Relaxed surfaces of Co2MnSi (Fm-3m)

Miller indices refer to the conventional cell with roughly a = 5.6 Å. A slab's termination, or an adsorbate's site, needn't be the most stable one. Unless it was free, the lattice is the bulk crystal's, which may come from another functional.

A (110) slab (10 Co, 5 Mn and 5 Si atoms, net moment 27.3 μB), relaxed in r2SCAN:
20
Lattice="3.9485 0 0 0 5.584 0 0 0 22.177" pbc="T T F"
Mn 0 0 7.062
Co 1.974 1.472 7.147
Co 1.974 4.112 7.147
Si 0 2.792 7.231
Si 1.974 0 9.067
Co 0 1.383 9.122
Mn 1.974 2.792 9.132
Co 0 4.201 9.122
Mn 0 0 11.089
Co 1.974 1.387 11.089
Si 0 2.792 11.089
Co 1.974 4.197 11.089
Mn 1.974 2.792 13.045
Si 1.974 0 13.11
Co 0 1.383 13.055
Co 0 4.201 13.055
Si 0 2.792 14.946
Co 1.974 1.472 15.03
Co 1.974 4.112 15.03
Mn 0 0 15.115

A (110) slab with C added as an adsorbate (1 C, 20 Co, 10 Mn and 10 Si atoms, net moment 53.4 μB), relaxed in r2SCAN with the first 24 atoms held:
41
Lattice="3.9485 5.584 0 -3.9485 5.584 0 0 0 22.177" pbc="T T F"
Mn 0 0 5.812
Mn 0 5.584 5.812
Co -1.974 4.112 5.897
Co 1.974 4.112 5.897
Co -1.974 7.056 5.897
Co 1.974 7.056 5.897
Si 0 2.792 5.981
Si 0 8.376 5.981
Si -1.974 5.584 7.817
Si 1.974 5.584 7.817
Co 0 1.383 7.872
Mn -1.974 2.792 7.882
Mn 1.974 2.792 7.882
Co 0 4.201 7.872
Co 0 6.967 7.872
Co 0 9.785 7.872
Mn 0 0 9.839
Si 0 2.792 9.839
Co -1.974 4.197 9.839
Co 1.974 4.197 9.839
Mn 0 5.584 9.839
Co -1.974 6.971 9.839
Co 1.974 6.971 9.839
Si 0 8.376 9.839
Co 0.016 1.374 11.838
Mn 1.974 2.817 11.775
Co -0.017 4.21 11.838
Si -1.974 5.584 11.759
Co -0.017 6.958 11.838
Mn 1.974 8.351 11.775
Co 0.016 9.794 11.838
Si 1.974 5.584 11.886
Si 0 2.792 13.725
Si 0 8.376 13.725
Co -1.974 4.132 13.77
Co 1.975 4.099 13.769
Co -1.974 7.037 13.769
Co 1.975 7.069 13.769
Mn 0.025 5.584 14.014
Mn 3.924 5.584 14.014
C -1.973 5.584 14.758

A (110) slab with O added as an adsorbate (20 Co, 10 Mn, 1 O and 10 Si atoms, net moment 54.6 μB), relaxed in r2SCAN with the first 24 atoms held:
41
Lattice="3.9485 5.584 0 -3.9485 5.584 0 0 0 22.177" pbc="T T F"
Mn 0 0 5.812
Mn 0 5.584 5.812
Co -1.974 4.112 5.897
Co 1.974 4.112 5.897
Co -1.974 7.056 5.897
Co 1.974 7.056 5.897
Si 0 2.792 5.981
Si 0 8.376 5.981
Si -1.974 5.584 7.817
Si 1.974 5.584 7.817
Co 0 1.383 7.872
Mn -1.974 2.792 7.882
Mn 1.974 2.792 7.882
Co 0 4.201 7.872
Co 0 6.967 7.872
Co 0 9.785 7.872
Mn 0 0 9.839
Si 0 2.792 9.839
Co -1.974 4.197 9.839
Co 1.974 4.197 9.839
Mn 0 5.584 9.839
Co -1.974 6.971 9.839
Co 1.974 6.971 9.839
Si 0 8.376 9.839
Co 0.016 1.367 11.824
Mn 1.974 2.813 11.8
Co -0.017 4.217 11.824
Si -1.974 5.584 11.763
Co -0.017 6.951 11.824
Mn 1.974 8.356 11.8
Co 0.016 9.801 11.824
Si 1.974 5.584 11.878
Si 0 2.792 13.68
Si 0 8.376 13.68
Co -1.975 4.014 13.811
Co 1.974 4.16 13.77
Co 1.974 7.008 13.77
Co -1.975 7.154 13.811
Mn -3.896 5.584 14.008
Mn -0.054 5.584 14.008
O -1.975 5.584 14.845

A (110) slab (20 Co, 10 Mn and 10 Si atoms, net moment 54.9 μB), relaxed in r2SCAN with the first 24 atoms held:
40
Lattice="3.9485 5.584 0 -3.9485 5.584 0 0 0 22.177" pbc="T T F"
Mn 0 0 5.812
Mn 0 5.584 5.812
Co -1.974 4.112 5.897
Co 1.974 4.112 5.897
Co -1.974 7.056 5.897
Co 1.974 7.056 5.897
Si 0 2.792 5.981
Si 0 8.376 5.981
Si -1.974 5.584 7.817
Si 1.974 5.584 7.817
Co 0 1.383 7.872
Mn -1.974 2.792 7.882
Mn 1.974 2.792 7.882
Co 0 4.201 7.872
Co 0 6.967 7.872
Co 0 9.785 7.872
Mn 0 0 9.839
Si 0 2.792 9.839
Co -1.974 4.197 9.839
Co 1.974 4.197 9.839
Mn 0 5.584 9.839
Co -1.974 6.971 9.839
Co 1.974 6.971 9.839
Si 0 8.376 9.839
Co 0.001 1.382 11.807
Mn 1.974 2.794 11.795
Co -0.001 4.203 11.807
Co -0.001 6.966 11.807
Mn 1.974 8.374 11.795
Co 0.001 9.787 11.807
Si -1.974 5.584 11.865
Si 1.974 5.584 11.865
Si 0 2.792 13.697
Si 0 8.376 13.697
Co -1.975 4.105 13.785
Co 1.974 4.111 13.788
Co -1.975 7.063 13.785
Co 1.974 7.057 13.788
Mn -3.946 5.584 13.866
Mn -0.003 5.584 13.867
